Relaxed structures from a DFT study of these cases:
- N on O's site with added H near the interface of amorphous Al2O3 on bixbyite In2O3(001)
- N on O's site near the interface of amorphous Al2O3 on bixbyite In2O3(001)

They can include metastable forms and reference structures, such as a clean host or a free molecule. Learned potentials proposed many of the starting structures, and made any amorphous part.

A periodic cell (Al44HIn48NO137, charge +4), relaxed in r2SCAN:
231
Lattice="10.1571 0 0 0 10.1571 0 0 0 26.5713" pbc="T T T"
O 9.73 3.272 0.01
O 2.809 4.421 0.03
O 6.644 4.078 0.112
O 3.916 9.319 0.302
In 2.655 7.729 0.953
In 0.213 9.781 1.049
In 10.154 5.005 1.068
In 7.948 2.684 1.167
In 5.327 5.383 1.22
In 7.59 7.726 1.159
In 5.287 0.454 1.293
In 2.781 2.607 1.26
O 1.237 6.358 2.012
O 9.336 1.225 2.051
O 4.274 3.921 2.23
O 6.332 9.058 2.161
O 3.999 6.727 2.306
O 1.381 3.649 2.422
O 9.094 8.624 2.447
O 1.724 9.107 2.394
O 8.774 4.141 2.489
O 6.779 6.291 2.512
O 3.709 1.222 2.571
O 6.545 1.687 2.592
In 7.862 0.09 3.34
In 2.709 5.182 3.272
In 10.032 2.68 3.639
In 0.498 7.722 3.619
In 5.527 7.707 3.676
In 4.973 2.62 3.777
In 2.671 0.106 4.006
In 7.796 5.22 4.065
O 4.02 8.693 4.734
O 8.792 1.265 4.834
O 1.389 1.723 4.752
O 6.47 3.664 4.809
O 1.741 6.335 4.789
O 9.118 6.809 4.786
O 3.672 4.117 4.872
O 6.813 9.167 4.853
O 9.249 4.02 5.217
O 6.342 6.426 5.241
O 1.245 9.096 5.187
O 4.113 1.312 5.274
In 0.173 0.495 6.196
In 2.71 2.704 6.198
In 7.809 2.688 6.192
In 5.23 4.894 6.215
In 0.172 5.589 6.184
In 2.682 7.763 6.171
In 7.773 7.776 6.217
In 5.253 9.952 6.192
O 6.365 1.359 7.141
O 1.293 4.067 7.157
O 4.108 6.446 7.162
O 9.202 9.127 7.205
O 1.721 1.295 7.518
O 6.827 4.124 7.516
O 3.648 9.204 7.503
O 9.129 1.731 7.616
O 4.034 3.687 7.643
O 8.762 6.363 7.551
O 1.35 6.829 7.595
O 6.427 8.752 7.633
In 7.77 0.169 8.368
In 2.698 5.28 8.389
In 5.599 2.72 8.701
In 0.491 2.766 8.679
In 4.837 7.801 8.715
In 9.984 7.78 8.746
In 2.694 0.184 9.032
In 7.775 5.24 9.05
O 4.041 1.749 9.834
O 6.39 6.805 9.771
O 1.32 8.824 9.839
O 6.84 1.313 9.892
O 9.122 3.692 9.854
O 1.696 4.217 9.934
O 3.601 6.423 9.966
O 8.71 9.215 10.011
O 1.275 1.472 10.25
O 6.354 4.083 10.272
O 9.19 6.47 10.349
O 4.1 9.161 10.297
In 0.1 0.017 11.132
In 5.269 0.523 11.172
In 2.715 2.799 11.173
In 7.766 2.754 11.247
In 5.229 5.627 11.234
In 7.656 7.76 11.162
In 0.131 4.887 11.301
In 2.642 7.869 11.325
O 4.16 4.021 12.163
O 6.444 9.188 12.178
H 2.791 0.655 12.431
O 9.066 1.326 12.367
O 1.252 6.389 12.386
O 3.589 1.224 12.615
O 6.307 1.877 12.561
O 8.753 4.095 12.647
O 6.819 6.399 12.572
N 1.734 9.408 12.647
O 1.373 3.596 12.702
O 4.043 6.869 12.676
O 0.231 9.032 12.909
In 2.759 5.231 13.345
In 7.509 0.326 13.508
In 4.938 2.814 13.85
In 10.011 2.721 13.926
In 5.52 7.734 13.921
In 7.843 5.29 14.141
In 0.54 7.365 14.137
In 2.459 10.066 14.552
O 3.789 4.247 14.82
O 8.819 7.015 14.831
O 6.992 8.982 14.82
O 4.218 9.047 15.037
O 5.818 1.276 15.128
O 6.696 3.602 15.09
O 8.64 1.176 15.228
O 1.015 1.399 15.156
O 6.084 6.144 15.235
O 9.367 4.205 15.33
O 2.088 6.306 15.266
O 1.106 8.823 15.614
Al 7.238 2.064 15.837
Al 7.953 8.105 15.948
Al 4.797 0.198 16.07
Al 10.071 0.201 16.158
O 3.319 1.167 16.276
Al 6.015 4.764 16.283
Al 3.063 4.936 16.315
O 1.604 3.894 16.456
Al 1.88 2.109 16.798
Al 0.039 4.765 16.78
Al 1.706 7.318 16.805
O 9.067 9.079 16.943
O 4.615 4.097 17.142
O 0.125 6.505 17.225
O 6.989 7.628 17.337
O 7.46 4.89 17.391
O 5.661 10.011 17.519
O 0.58 1.097 17.589
O 7.285 2.131 17.582
O 3.004 6.222 17.61
O 1.375 8.53 18.108
O 9.765 3.961 18.392
Al 7.43 6.325 18.401
Al 9.777 8.153 18.389
O 2.402 2.812 18.529
Al 7.996 3.513 18.476
Al 5.841 8.449 18.488
Al 4.125 3.241 18.605
Al 6.502 0.892 18.738
O 4.146 8.237 18.925
O 5.914 6.523 19.247
Al 0.685 0.715 19.331
Al 3.784 6.429 19.316
O 4.972 1.843 19.382
O 8.733 6.968 19.446
Al 2.553 8.768 19.371
Al 1.066 3.578 19.491
O 6.79 9.45 19.593
O 6.885 3.976 19.741
O 4.171 4.6 19.709
O 9.673 9.537 19.657
O 2.388 0.302 19.797
O 7.677 1.502 20.048
O 0.237 2.188 20.248
O 2.207 7.238 20.16
O 1.779 4.708 20.649
Al 5.87 5.321 20.638
Al 8.18 9.893 20.683
Al 3.896 1.021 20.767
Al 6.459 2.604 20.936
O 4.37 6.36 21.215
Al 8.456 6.828 21.263
O 3.05 2.431 21.537
Al 3.584 4.218 21.464
Al 1.499 6.297 21.459
O 5.514 1.221 21.722
Al 9.244 2.314 21.662
O 5.387 3.946 21.796
O 7.182 5.767 21.771
O 7.851 8.427 21.803
O 3.677 9.486 21.754
O 9.945 6.155 21.983
O 9.097 0.577 22.069
O 7.724 3.025 22.126
Al 3.939 7.737 22.194
O 0.162 3.394 22.628
O 2.298 7.292 22.756
Al 1.853 2.793 22.913
O 1.443 0.941 23
O 2.795 4.476 23.044
Al 6.784 4.253 23.124
Al 2.893 10.135 23.189
Al 6.94 8.359 23.341
Al 10.102 0.069 23.418
Al 9.838 4.966 23.397
Al 5.678 1.188 23.458
O 5.197 7.862 23.491
O 0.049 8.552 23.948
O 6.879 10.063 24
O 4.074 0.876 24.126
O 6.085 2.737 24.163
O 8.297 4.708 24.161
O 5.899 5.361 24.284
O 0.831 5.783 24.536
O 7.853 7.367 24.458
Al 1.694 7.626 24.479
O 2.52 9.231 24.61
O 1.709 3.06 24.7
O 9.476 1.055 24.828
Al 2.427 4.835 24.788
Al 4.908 6.689 24.864
O 3.16 6.644 25.211
Al 7.385 5.75 25.322
Al 7.888 0.404 25.385
Al 9.37 7.79 25.389
Al 0.508 2.182 25.602
Al 3.251 0.341 25.73
Al 5.522 2.948 25.801
O 4.12 4.395 25.825
O 6.002 6.809 26.33
O 0.868 8.003 26.277
O 8.555 9.184 26.323
O 6.861 1.369 26.415
O 1.624 1.066 26.542
O 4.272 1.811 26.49
O 8.759 6.34 26.534

A periodic cell (Al44HIn48NO137, charge +4), relaxed in r2SCAN:
231
Lattice="10.1571 0 0 0 10.1571 0 0 0 26.5713" pbc="T T T"
O 6.712 4.174 0.024
O 8.805 6.35 0.019
O 2.209 4.529 0.1
O 3.945 9.365 0.284
In 0.273 4.955 0.978
In 2.652 7.755 0.974
In 0.248 9.837 1.055
In 8.012 2.75 1.165
In 2.782 2.79 1.166
In 5.36 5.445 1.244
In 7.691 7.771 1.231
In 5.27 0.523 1.296
O 9.355 1.268 2.05
O 1.257 6.441 2.096
O 6.355 9.111 2.135
O 4.292 3.999 2.17
O 4.038 6.789 2.317
O 1.756 9.171 2.392
O 3.691 1.335 2.524
O 8.855 4.195 2.456
O 6.81 6.338 2.502
O 9.134 8.703 2.482
O 6.556 1.756 2.553
O 1.436 3.664 2.561
In 7.87 0.16 3.334
In 2.713 5.249 3.298
In 0.528 7.771 3.646
In 4.973 2.682 3.744
In 10.056 2.729 3.661
In 5.546 7.769 3.675
In 2.689 0.178 3.982
In 7.847 5.248 4.038
O 4.033 8.752 4.729
O 8.803 1.31 4.835
O 1.397 1.745 4.789
O 6.492 3.704 4.78
O 1.768 6.378 4.841
O 9.137 6.848 4.789
O 6.83 9.215 4.843
O 3.707 4.158 4.855
O 4.138 1.361 5.249
O 9.258 4.062 5.234
O 6.366 6.464 5.217
O 1.273 9.142 5.188
In 0.189 0.527 6.201
In 2.729 2.739 6.192
In 7.816 2.724 6.187
In 5.255 4.935 6.2
In 0.189 5.628 6.196
In 2.7 7.811 6.181
In 7.787 7.808 6.208
In 5.263 9.994 6.184
O 6.377 1.391 7.14
O 1.31 4.097 7.158
O 4.129 6.479 7.161
O 9.217 9.156 7.205
O 1.741 1.329 7.53
O 6.835 4.154 7.51
O 3.669 9.242 7.509
O 9.138 1.76 7.615
O 4.051 3.719 7.631
O 8.771 6.394 7.555
O 1.367 6.865 7.614
O 6.44 8.783 7.625
In 7.785 0.195 8.364
In 2.712 5.308 8.385
In 5.605 2.744 8.695
In 0.505 2.789 8.677
In 4.854 7.828 8.713
In 9.991 7.804 8.752
In 2.701 0.206 9.038
In 7.787 5.258 9.048
O 4.052 1.769 9.835
O 6.398 6.821 9.77
O 6.846 1.328 9.89
O 9.128 3.706 9.855
O 1.707 4.238 9.936
O 1.328 8.844 9.85
O 3.613 6.443 9.966
O 8.717 9.233 10.015
O 1.278 1.489 10.259
O 6.362 4.096 10.269
O 4.104 9.176 10.303
O 9.198 6.484 10.355
In 0.109 0.028 11.143
In 5.278 0.535 11.168
In 2.721 2.813 11.171
In 7.769 2.762 11.247
In 5.232 5.636 11.228
In 7.664 7.77 11.162
In 0.136 4.895 11.302
In 2.646 7.879 11.328
O 4.167 4.029 12.166
O 6.447 9.19 12.178
O 9.068 1.328 12.377
O 1.254 6.394 12.395
H 2.792 0.674 12.458
O 3.597 1.237 12.617
O 6.315 1.876 12.566
O 8.756 4.097 12.644
O 6.82 6.403 12.57
O 1.376 3.598 12.706
O 4.04 6.87 12.677
N 1.725 9.412 12.659
O 0.224 9.029 12.924
In 2.763 5.232 13.348
In 7.51 0.313 13.51
In 4.919 2.794 13.846
In 10.014 2.711 13.922
In 5.52 7.726 13.917
In 7.83 5.275 14.136
In 0.526 7.352 14.145
In 2.443 10.038 14.571
O 3.771 4.229 14.826
O 8.807 6.995 14.842
O 6.986 8.967 14.829
O 4.206 9.019 15.037
O 5.798 1.251 15.131
O 6.675 3.582 15.081
O 8.623 1.15 15.24
O 0.995 1.375 15.168
O 6.072 6.128 15.23
O 9.344 4.177 15.326
O 2.069 6.285 15.284
O 1.091 8.797 15.643
Al 7.218 2.046 15.826
Al 7.932 8.078 15.962
Al 4.786 0.165 16.072
Al 10.046 0.174 16.17
O 3.305 1.136 16.276
Al 5.991 4.744 16.272
Al 3.034 4.909 16.32
O 1.578 3.862 16.463
Al 1.863 2.074 16.797
Al 0.01 4.733 16.777
Al 1.675 7.286 16.827
O 9.048 9.047 16.963
O 4.596 4.08 17.143
O 0.091 6.47 17.236
O 6.968 7.593 17.35
O 7.437 4.859 17.384
O 5.618 9.953 17.536
O 0.569 1.058 17.601
O 7.241 2.098 17.571
O 2.955 6.176 17.638
O 1.353 8.471 18.158
O 9.731 3.907 18.376
Al 7.417 6.286 18.407
Al 9.752 8.109 18.411
O 2.393 2.767 18.522
Al 7.961 3.473 18.464
Al 5.805 8.386 18.52
Al 4.11 3.214 18.599
Al 6.483 0.838 18.724
O 4.106 8.175 18.97
Al 0.671 0.671 19.34
Al 3.697 6.378 19.348
O 5.923 6.509 19.283
O 4.965 1.824 19.391
Al 2.515 8.71 19.439
Al 1.039 3.537 19.457
O 8.714 6.916 19.468
O 6.76 9.406 19.608
O 6.852 3.959 19.725
O 4.155 4.57 19.71
O 9.652 9.5 19.67
O 2.372 0.261 19.823
O 7.663 1.463 20.009
O 0.236 2.152 20.257
O 2.181 7.187 20.259
O 1.748 4.661 20.596
Al 5.839 5.289 20.635
Al 8.156 9.849 20.685
Al 3.881 0.991 20.775
Al 6.432 2.555 20.883
O 4.34 6.301 21.243
Al 8.438 6.765 21.282
Al 3.554 4.199 21.463
O 3.051 2.414 21.563
Al 1.528 6.172 21.59
O 5.519 1.172 21.703
Al 9.237 2.276 21.653
O 5.361 3.893 21.79
O 7.123 5.73 21.83
O 7.846 8.374 21.817
O 3.679 9.458 21.771
O 7.725 3.018 22.035
O 9.919 6.088 22.01
O 9.056 0.547 22.071
Al 3.916 7.705 22.195
O 0.091 3.357 22.685
O 2.301 7.299 22.825
Al 1.804 2.789 22.877
O 1.422 0.907 22.95
O 2.617 4.579 22.962
Al 6.773 4.154 23.057
Al 2.879 10.124 23.196
Al 10.089 0.043 23.409
Al 5.697 1.124 23.433
Al 9.765 4.948 23.442
Al 6.966 8.312 23.366
O 5.216 7.802 23.489
O 0.015 8.533 23.959
O 6.885 10.011 24.02
O 4.094 0.857 24.116
O 6.231 2.655 24.093
O 8.146 4.722 24.161
O 5.426 5.172 24.285
O 7.824 7.287 24.495
Al 1.668 7.638 24.523
O 1.777 2.991 24.65
O 0.762 5.784 24.55
O 2.499 9.253 24.635
O 9.49 1.038 24.815
Al 2.389 4.793 24.886
Al 4.832 6.798 24.92
O 4.512 4.352 25.16
O 3.13 6.666 25.316
Al 7.899 0.418 25.387
Al 9.361 7.774 25.411
Al 7.454 5.691 25.512
Al 0.528 2.183 25.576
Al 3.249 0.393 25.731
Al 5.667 2.907 25.731
O 6.005 6.754 26.273
O 0.856 8.027 26.296
O 8.544 9.189 26.327
O 6.881 1.444 26.385
O 4.3 1.927 26.445
O 1.641 1.093 26.537
O 9.688 3.263 26.499

A periodic cell (Al44HIn48NO137, charge +2, net moment 2 μB), relaxed in r2SCAN:
231
Lattice="10.1571 0 0 0 10.1571 0 0 0 26.5713" pbc="T T T"
O 6.698 4.127 0.052
O 2.121 4.54 0.156
O 3.904 9.352 0.312
In 0.187 4.955 0.992
In 2.637 7.73 0.964
In 0.216 9.798 1.059
In 7.958 2.719 1.157
In 2.755 2.772 1.173
In 5.307 5.411 1.17
In 7.627 7.722 1.172
In 5.266 0.506 1.284
O 9.328 1.233 2.062
O 1.217 6.418 2.108
O 6.336 9.084 2.13
O 4.261 3.982 2.184
O 4.005 6.758 2.303
O 1.729 9.144 2.4
O 3.675 1.313 2.533
O 8.822 4.163 2.465
O 6.766 6.297 2.489
O 9.095 8.648 2.461
O 6.532 1.728 2.58
O 1.412 3.631 2.584
In 7.853 0.121 3.324
In 2.689 5.224 3.293
In 0.505 7.75 3.645
In 4.952 2.665 3.746
In 10.027 2.696 3.659
In 5.528 7.733 3.654
In 2.679 0.152 3.981
In 7.819 5.229 4.027
O 4.028 8.725 4.728
O 8.782 1.284 4.837
O 1.383 1.723 4.799
O 6.475 3.681 4.797
O 1.759 6.357 4.849
O 9.124 6.817 4.784
O 6.812 9.189 4.837
O 3.69 4.141 4.869
O 9.242 4.042 5.234
O 6.352 6.443 5.215
O 1.272 9.119 5.191
O 4.126 1.339 5.26
In 0.184 0.512 6.198
In 2.718 2.719 6.203
In 7.81 2.71 6.198
In 5.25 4.913 6.209
In 0.18 5.6 6.202
In 2.701 7.792 6.189
In 7.781 7.789 6.197
In 5.262 9.975 6.188
O 6.375 1.376 7.155
O 1.3 4.07 7.177
O 4.138 6.465 7.174
O 9.215 9.137 7.163
O 1.741 1.304 7.546
O 6.837 4.15 7.531
O 8.765 6.384 7.544
O 3.676 9.221 7.52
O 9.143 1.749 7.612
O 4.052 3.697 7.642
O 1.365 6.843 7.616
O 6.446 8.768 7.616
In 7.8 0.181 8.374
In 2.716 5.29 8.388
In 0.509 2.742 8.717
In 5.618 2.74 8.722
In 4.896 7.813 8.733
In 9.987 7.814 8.742
In 2.705 0.192 9.06
In 7.792 5.277 9.072
O 6.451 6.858 9.835
O 6.862 1.329 9.905
O 4.067 1.766 9.861
O 9.138 3.694 9.862
O 1.717 4.221 9.94
O 1.365 8.793 9.855
O 8.762 9.252 9.949
O 3.658 6.411 9.962
O 1.293 1.435 10.307
O 6.385 4.095 10.292
O 9.226 6.467 10.321
O 4.119 9.182 10.298
In 5.31 0.538 11.198
In 2.724 2.813 11.192
In 7.803 2.754 11.274
In 0.145 4.912 11.291
In 5.282 5.647 11.265
In 2.697 7.848 11.293
In 7.785 7.808 11.278
In 0.158 10.063 11.283
O 4.174 4.045 12.177
O 6.347 9.157 12.203
O 9.174 1.402 12.382
O 1.231 6.471 12.37
H 2.904 0.62 12.454
O 3.622 1.274 12.633
O 6.399 1.833 12.611
O 6.825 6.399 12.617
N 1.826 9.421 12.629
O 1.39 3.665 12.709
O 8.77 4.15 12.652
O 4.039 6.874 12.684
O 9.2 8.769 12.679
In 7.71 0.14 13.415
In 2.734 5.29 13.382
In 4.975 2.828 13.825
In 10.018 2.767 13.912
In 0.342 7.614 13.898
In 5.51 7.76 13.926
In 7.842 5.304 14.17
In 2.435 10.11 14.574
O 3.774 4.235 14.819
O 6.95 8.997 14.872
O 8.843 6.965 14.956
O 6.698 3.596 15.08
O 4.155 9.033 15.066
O 8.611 1.122 15.219
O 5.709 1.317 15.185
O 0.993 1.448 15.169
O 6.041 6.138 15.252
O 2.058 6.309 15.253
O 9.338 4.165 15.361
O 0.945 8.894 15.467
Al 7.199 2.016 15.791
Al 7.927 8.101 15.971
Al 4.755 0.181 16.094
Al 10.005 0.223 16.156
O 3.252 1.111 16.343
Al 5.995 4.742 16.276
Al 3.051 4.931 16.302
O 1.588 3.898 16.475
Al 1.671 7.26 16.745
Al 1.841 2.111 16.81
Al 0.018 4.761 16.783
O 9.04 9.076 16.978
O 4.6 4.078 17.148
O 0.118 6.488 17.28
O 7.445 4.87 17.387
O 6.971 7.604 17.351
O 5.629 9.973 17.535
O 0.534 1.103 17.596
O 7.272 2.099 17.55
O 2.979 6.196 17.613
O 1.394 8.541 17.994
O 9.747 3.946 18.4
Al 7.428 6.301 18.402
Al 9.792 8.122 18.37
O 2.383 2.8 18.542
Al 7.978 3.478 18.452
Al 5.83 8.413 18.503
Al 4.109 3.222 18.608
Al 6.495 0.862 18.718
O 4.135 8.198 18.938
Al 0.682 0.71 19.332
Al 3.736 6.4 19.317
O 5.919 6.505 19.261
Al 2.532 8.75 19.306
O 4.963 1.82 19.378
O 8.726 6.953 19.447
Al 1.054 3.579 19.497
O 6.789 9.423 19.593
O 6.865 3.948 19.718
O 4.161 4.58 19.716
O 9.701 9.503 19.658
O 2.384 0.274 19.782
O 7.674 1.473 20.011
O 2.142 7.24 20.122
O 0.243 2.178 20.257
Al 5.854 5.294 20.623
O 1.776 4.708 20.653
Al 8.186 9.871 20.671
Al 3.898 1.001 20.77
Al 6.468 2.576 20.915
O 4.335 6.345 21.206
Al 8.45 6.808 21.257
O 3.058 2.417 21.537
Al 3.583 4.21 21.497
Al 1.496 6.301 21.463
O 5.531 1.203 21.716
Al 9.282 2.299 21.685
O 5.396 3.926 21.791
O 7.17 5.745 21.759
O 7.852 8.408 21.803
O 3.695 9.482 21.759
O 9.94 6.141 21.969
O 9.098 0.558 22.058
O 7.755 3.022 22.073
Al 3.948 7.732 22.195
O 0.182 3.384 22.649
O 2.308 7.3 22.745
Al 1.877 2.787 22.935
O 1.442 0.913 22.963
Al 6.822 4.221 23.091
O 2.793 4.458 23.079
Al 2.894 10.123 23.194
Al 10.108 0.041 23.412
Al 9.868 4.97 23.405
Al 6.957 8.331 23.354
Al 5.691 1.16 23.456
O 5.211 7.825 23.484
O 0.049 8.528 23.943
O 6.883 10.033 24.005
O 4.082 0.871 24.12
O 6.166 2.703 24.124
O 8.305 4.698 24.137
O 5.904 5.339 24.252
O 0.848 5.802 24.506
O 7.859 7.322 24.455
Al 1.705 7.596 24.488
O 2.516 9.228 24.614
O 1.747 2.975 24.706
O 9.476 1.03 24.804
Al 2.466 4.769 24.947
Al 4.902 6.666 24.872
O 3.174 6.662 25.256
Al 7.891 0.396 25.394
Al 7.417 5.689 25.376
Al 9.381 7.757 25.392
Al 0.498 2.161 25.603
O 4.29 4.381 25.591
Al 3.23 0.367 25.741
Al 5.529 3.011 25.728
O 6.017 6.806 26.303
O 0.872 7.997 26.282
O 8.563 9.167 26.315
O 6.868 1.368 26.417
O 1.608 1.053 26.547
O 4.267 1.877 26.463
O 9.666 3.219 26.546
O 8.79 6.323 26.538

A periodic cell (Al44HIn48NO137), relaxed in r2SCAN:
231
Lattice="10.1571 0 0 0 10.1571 0 0 0 26.5713" pbc="T T T"
O 6.486 4.036 0.118
O 1.954 4.521 0.255
O 3.874 9.476 0.342
In 2.67 7.772 0.942
In 7.87 2.698 1.112
In 0.08 4.964 1.073
In 7.595 7.758 1.136
In 0.206 9.834 1.058
In 5.284 0.577 1.245
In 2.699 2.795 1.227
In 5.339 5.438 1.25
O 9.308 1.245 2.085
O 1.192 6.443 2.13
O 6.304 9.101 2.127
O 4.195 4.038 2.223
O 4 6.796 2.325
O 1.714 9.173 2.402
O 3.655 1.344 2.538
O 8.733 4.139 2.474
O 6.785 6.342 2.517
O 9.068 8.663 2.461
O 6.498 1.746 2.619
O 1.362 3.641 2.67
In 7.821 0.126 3.318
In 2.65 5.251 3.307
In 0.475 7.766 3.643
In 9.969 2.678 3.674
In 5.511 7.765 3.662
In 4.91 2.683 3.759
In 2.655 0.159 3.983
In 7.784 5.229 4.054
O 3.994 8.729 4.744
O 1.341 1.708 4.819
O 6.436 3.684 4.823
O 9.099 6.814 4.794
O 6.783 9.195 4.846
O 8.735 1.275 4.862
O 3.65 4.146 4.9
O 1.724 6.361 4.869
O 6.311 6.443 5.229
O 1.241 9.115 5.201
O 4.092 1.34 5.268
O 9.2 4.035 5.252
In 0.147 0.501 6.217
In 2.678 2.71 6.216
In 7.77 2.7 6.227
In 5.213 4.905 6.237
In 0.151 5.588 6.212
In 2.666 7.782 6.208
In 7.747 7.783 6.203
In 5.223 9.971 6.199
O 6.329 1.367 7.176
O 1.259 4.05 7.198
O 4.096 6.447 7.193
O 9.172 9.126 7.169
O 8.722 6.363 7.546
O 3.64 9.212 7.523
O 1.711 1.289 7.563
O 9.108 1.733 7.638
O 6.792 4.13 7.555
O 1.329 6.812 7.626
O 6.407 8.755 7.617
O 4.016 3.67 7.667
In 7.745 0.171 8.399
In 2.674 5.251 8.424
In 4.861 7.804 8.747
In 9.941 7.788 8.744
In 0.492 2.713 8.758
In 5.564 2.711 8.773
In 2.671 0.171 9.083
In 7.763 5.253 9.09
O 6.411 6.832 9.836
O 1.326 8.762 9.814
O 6.787 1.29 9.939
O 4.008 1.742 9.923
O 9.107 3.672 9.867
O 8.706 9.217 9.94
O 1.704 4.155 9.984
O 3.627 6.388 9.957
O 1.244 1.387 10.331
O 6.36 4.071 10.303
O 9.19 6.444 10.328
O 4.095 9.164 10.296
In 5.197 0.541 11.321
In 2.676 2.703 11.335
In 7.776 2.72 11.281
In 0.126 4.889 11.306
In 5.246 5.616 11.281
In 2.664 7.803 11.275
In 7.723 7.793 11.286
In 0.092 10.007 11.286
H 2.417 10.057 12.098
O 4.132 4.048 12.167
O 6.279 9.137 12.236
O 9.156 1.376 12.377
O 1.206 6.454 12.37
N 1.796 9.373 12.54
O 6.42 1.82 12.643
O 8.743 4.126 12.643
O 6.798 6.371 12.612
O 1.347 3.661 12.749
O 4.026 6.865 12.68
O 9.101 8.755 12.662
O 3.631 1.327 12.845
In 7.666 0.131 13.437
In 2.727 5.278 13.384
In 0.364 7.719 13.831
In 4.916 2.746 13.854
In 9.983 2.729 13.918
In 5.497 7.749 13.938
In 7.852 5.306 14.158
In 2.548 0.058 14.373
O 3.797 4.243 14.817
O 8.888 6.974 14.904
O 6.964 8.966 14.894
O 1.037 1.429 15.12
O 6.704 3.572 15.093
O 4.152 9.015 15.053
O 8.658 1.122 15.212
O 5.775 1.245 15.22
O 2.115 6.29 15.249
O 9.331 4.163 15.341
O 6.081 6.144 15.259
O 1.062 8.894 15.44
Al 7.231 2 15.794
Al 7.975 8.078 15.967
Al 4.776 0.126 16.113
Al 10.099 0.187 16.111
O 3.317 1.137 16.288
Al 6.017 4.74 16.267
Al 3.045 4.926 16.288
O 1.589 3.873 16.436
Al 1.894 2.09 16.746
Al 0.04 4.773 16.73
Al 1.67 7.296 16.68
O 9.114 9.064 16.945
O 4.62 4.084 17.125
O 0.11 6.503 17.215
O 7.455 4.872 17.399
O 7.043 7.597 17.371
O 0.608 1.077 17.553
O 7.294 2.057 17.562
O 2.856 6.124 17.64
O 5.577 9.893 17.604
O 1.459 8.509 18.021
O 9.755 3.934 18.328
Al 7.992 3.467 18.421
Al 7.579 6.314 18.411
Al 9.86 8.129 18.371
O 2.443 2.77 18.48
Al 4.163 3.196 18.567
Al 5.847 8.293 18.593
Al 6.513 0.808 18.728
O 4.135 8 18.991
Al 0.748 0.701 19.289
O 5.008 1.811 19.386
Al 1.087 3.585 19.365
Al 3.37 6.228 19.398
O 6.196 6.588 19.41
Al 2.588 8.715 19.358
O 8.891 6.947 19.456
O 6.814 9.4 19.616
O 9.74 9.524 19.626
O 6.923 3.905 19.726
O 4.279 4.564 19.661
O 2.451 0.266 19.772
O 7.717 1.443 20.043
O 0.297 2.188 20.182
O 1.876 4.862 20.28
O 2.094 7.314 20.293
Al 5.936 5.308 20.604
Al 8.233 9.827 20.672
Al 3.931 1.012 20.777
Al 6.485 2.563 20.92
O 4.282 6.266 21.218
Al 8.562 6.778 21.261
Al 3.679 4.242 21.425
O 3.098 2.475 21.517
Al 9.26 2.266 21.571
Al 1.655 6.165 21.641
O 5.536 1.219 21.737
O 7.303 5.672 21.741
O 5.441 3.942 21.793
O 7.897 8.366 21.807
O 3.737 9.496 21.775
O 9.165 0.536 22.025
O 10.046 6.113 22.006
O 7.755 2.947 22.108
Al 3.988 7.722 22.2
O 0.147 3.388 22.512
O 2.5 4.677 22.715
Al 1.827 2.855 22.821
O 1.489 0.972 22.942
O 2.393 7.356 22.86
Al 6.933 4.235 23.088
Al 2.932 10.155 23.203
Al 6.943 8.291 23.349
Al 0.004 0.077 23.403
Al 9.949 4.953 23.407
Al 5.732 1.186 23.482
O 5.218 7.741 23.493
O 0.106 8.571 23.952
O 6.902 10.02 23.983
O 4.109 0.921 24.123
O 6.164 2.731 24.166
O 8.426 4.666 24.174
O 6.118 5.392 24.169
O 7.947 7.369 24.44
Al 1.752 7.708 24.539
O 1.664 3.144 24.602
O 0.848 5.876 24.562
O 2.491 9.356 24.658
O 9.494 1.057 24.784
Al 4.83 6.365 24.889
Al 2.329 4.87 25.137
O 4.111 4.591 25.314
Al 7.484 5.788 25.268
Al 7.926 0.355 25.376
O 3.133 6.817 25.441
Al 9.447 7.768 25.393
Al 0.47 2.254 25.574
Al 5.272 3.276 25.576
Al 3.23 0.478 25.749
O 6.019 6.741 26.287
O 0.875 8.075 26.321
O 8.609 9.148 26.304
O 4.223 2.014 26.43
O 1.595 1.173 26.528
O 6.943 1.177 26.516
O 8.789 6.339 26.545
O 9.59 3.229 26.554
